Relaxed structures: PdSn4 with Co on 1 of 4 Pd sites

The cell and atoms relaxed within their starting symmetry. The learned potential PET-MAD chose the sites of any additives.

The crystal (CoPd3Sn16), relaxed in r2SCAN:
{"group": "C2", "cell": {"a": 12.803, "b": 12.716, "c": 6.628, "beta": 118.86}, "sites": [["Co", "2a", 0, 0.25, 0], ["Pd", "2a", 0, 0.7503, 0], ["Pd", "4c", 0.2498, 0.0001, 0.9996], ["Sn", "4c", 0.0201, 0.0914, 0.7489], ["Sn", "4c", 0.0245, 0.5863, 0.7455], ["Sn", "4c", 0.0954, 0.3323, 0.7528], ["Sn", "4c", 0.0993, 0.8372, 0.7454], ["Sn", "4c", 0.1431, 0.4095, 0.2451], ["Sn", "4c", 0.1546, 0.9129, 0.2611], ["Sn", "4c", 0.2182, 0.168, 0.243], ["Sn", "4c", 0.2268, 0.6622, 0.2582]]}
